Relaxed crystal structures

PbUO4 (Pbcm), relaxed in r2SCAN:
{"group": "Pbcm", "cell": {"a": 5.586, "b": 7.98, "c": 8.248}, "sites": [["Pb", "4d", 0.4947, 0.2049, 0.25], ["U", "4a", 0, 0, 0], ["O", "4c", 0.8425, 0.25, 0], ["O", "4d", 0.1357, 0.0395, 0.25], ["O", "8e", 0.2963, 0.0863, 0.5782]]}
